Relaxed structures from a DFT study of a free-standing (110) film of 8 cation layers cut from polar orthorhombic (Pca21) HfO2; polar axis c, with 1 NH3 taken up on each face per 36 Å² cell

They can include metastable forms, forms that only their symmetry keeps from distorting, and reference structures, such as a clean host or a free molecule. Many lattices were held, and may come from another functional. Learned potentials proposed many of the starting structures, and made any amorphous part.

A film (6 H, 16 Hf, 2 N and 32 O atoms), relaxed in r2SCAN+rVV10:
56
Lattice="5.0381 0 0 0 7.2419 0 0 0 31.6" pbc="T T F"
H 2.312 3.503 6.988
H 1.237 2.277 7.068
N 1.761 2.939 7.628
H 2.856 1.522 8.573
O 2.971 0.78 9.209
O 0.032 5.331 9.307
Hf 1.274 3.655 9.535
O 2.469 5.342 9.521
Hf 1.237 6.952 9.809
O 0.447 1.682 9.906
O 3.022 3.186 10.562
Hf 3.789 5.153 11.039
Hf 3.81 1.457 11.173
O 0.445 3.979 11.467
O 5.024 6.84 11.454
O 2.508 7.029 11.459
O 5.035 1.746 12.872
O 3.033 4.641 12.897
O 2.521 1.894 13.004
Hf 1.262 0.061 13.185
Hf 1.254 3.552 13.274
O 0.554 5.493 13.777
O 3.086 6.997 14.213
Hf 3.771 1.703 14.701
Hf 3.766 5.186 14.826
O 5.029 3.367 14.982
O 0.566 0.65 15.069
O 2.512 3.487 15.106
O 3.084 1.134 16.53
O 5.03 5.539 16.494
O 2.51 5.659 16.617
Hf 1.247 3.839 16.773
Hf 1.252 0.081 16.897
O 0.565 2.029 17.384
O 3.073 3.533 17.821
Hf 3.772 5.474 18.326
Hf 3.78 1.722 18.415
O 0.001 7.132 18.594
O 2.516 0.038 18.728
O 0.514 4.385 18.702
O 5.025 1.997 20.141
O 2.503 2.186 20.146
O 2.964 5.046 20.133
Hf 1.29 0.328 20.427
Hf 1.27 3.874 20.559
O 0.501 5.84 21.036
O 2.967 0.102 21.69
Hf 3.755 2.075 21.791
O 4.988 3.684 22.077
Hf 3.793 5.37 22.065
O 2.55 3.696 22.296
O 0.451 1.005 22.39
H 0.335 0.263 23.026
N 4.28 6.09 23.971
H 3.757 6.754 24.529
H 4.831 5.528 24.612

A film (6 H, 16 Hf, 2 N and 32 O atoms), relaxed in r2SCAN+rVV10:
56
Lattice="5.0381 0 0 0 7.2419 0 0 0 31.8" pbc="T T F"
H 2.294 3.519 6.987
H 1.218 2.293 7.068
N 1.742 2.956 7.627
H 2.836 1.539 8.574
O 2.95 0.797 9.21
O 0.012 5.348 9.305
Hf 1.254 3.673 9.533
O 2.449 5.36 9.521
Hf 1.216 6.97 9.808
O 0.427 1.699 9.906
O 3.001 3.204 10.561
Hf 3.769 5.17 11.039
Hf 3.79 1.474 11.173
O 0.424 3.996 11.465
O 5.003 6.857 11.453
O 2.487 7.047 11.459
O 5.016 1.763 12.872
O 3.013 4.658 12.897
O 2.502 1.911 13.005
Hf 1.242 0.078 13.185
Hf 1.234 3.569 13.273
O 0.534 5.51 13.778
O 3.067 7.014 14.212
Hf 3.751 1.718 14.704
Hf 3.746 5.203 14.826
O 5.01 3.383 14.982
O 0.546 0.667 15.071
O 2.491 3.504 15.106
O 3.065 1.147 16.532
O 5.009 5.554 16.496
O 2.489 5.676 16.614
Hf 1.23 3.855 16.772
Hf 1.231 0.097 16.899
O 0.548 2.048 17.39
O 3.063 3.55 17.813
Hf 3.751 5.491 18.325
Hf 3.76 1.736 18.421
O 5.024 7.145 18.6
O 2.499 0.046 18.728
O 0.505 4.418 18.708
O 5.002 2.005 20.137
O 2.471 2.212 20.13
O 2.97 5.037 20.14
Hf 1.287 0.355 20.427
Hf 1.257 3.901 20.549
O 0.512 5.89 21.105
O 3.029 0.12 21.619
Hf 3.741 2.102 21.793
O 4.968 3.705 22.051
Hf 3.764 5.398 22.085
O 2.524 3.698 22.31
N 0.502 1.105 22.572
H 1.052 1.818 23.048
H 0.476 0.295 23.188
O 4.001 5.949 23.962
H 4.12 5.533 24.813

A film (6 H, 16 Hf, 2 N and 32 O atoms), relaxed in r2SCAN+rVV10:
56
Lattice="5.0381 0 0 0 7.2419 0 0 0 31.9" pbc="T T F"
H 0.979 3.464 7.01
H 2.173 1.346 7.944
O 1.362 3.259 7.86
H 2.943 7.117 7.916
N 2.262 0.445 8.405
O 4.942 5.284 9.578
Hf 1.158 3.595 9.77
O 2.339 5.304 9.907
Hf 1.132 6.924 9.928
O 0.298 1.641 10.135
O 2.889 3.078 10.777
Hf 3.741 5.168 11.301
O 2.458 0.005 11.57
Hf 3.87 1.535 11.565
O 0.291 3.862 11.741
O 4.953 6.825 11.763
O 2.942 4.706 13.144
O 0.03 1.73 13.202
O 2.54 1.929 13.344
Hf 1.28 0.042 13.405
Hf 1.234 3.564 13.542
O 0.521 5.493 14.035
O 3.079 6.999 14.468
Hf 3.774 1.695 15.017
Hf 3.752 5.198 15.101
O 5.016 3.375 15.25
O 0.56 0.617 15.338
O 2.502 3.515 15.388
O 3.056 1.131 16.819
O 5.007 5.533 16.773
O 2.492 5.669 16.899
Hf 1.231 3.843 17.048
Hf 1.226 0.08 17.172
O 0.53 2.032 17.647
O 3.048 3.533 18.106
Hf 3.751 5.475 18.608
Hf 3.758 1.723 18.703
O 5.016 7.135 18.873
O 2.494 0.041 19.015
O 0.494 4.386 18.983
O 5.005 1.998 20.422
O 2.483 2.189 20.432
O 2.944 5.047 20.416
Hf 1.27 0.329 20.71
Hf 1.25 3.877 20.84
O 0.48 5.842 21.317
O 2.947 0.104 21.974
Hf 3.735 2.077 22.076
Hf 3.774 5.373 22.348
O 4.969 3.686 22.359
O 2.531 3.699 22.58
O 0.431 1.008 22.674
H 0.314 0.265 23.309
N 4.27 6.092 24.253
H 3.747 6.753 24.814
H 4.824 5.53 24.89
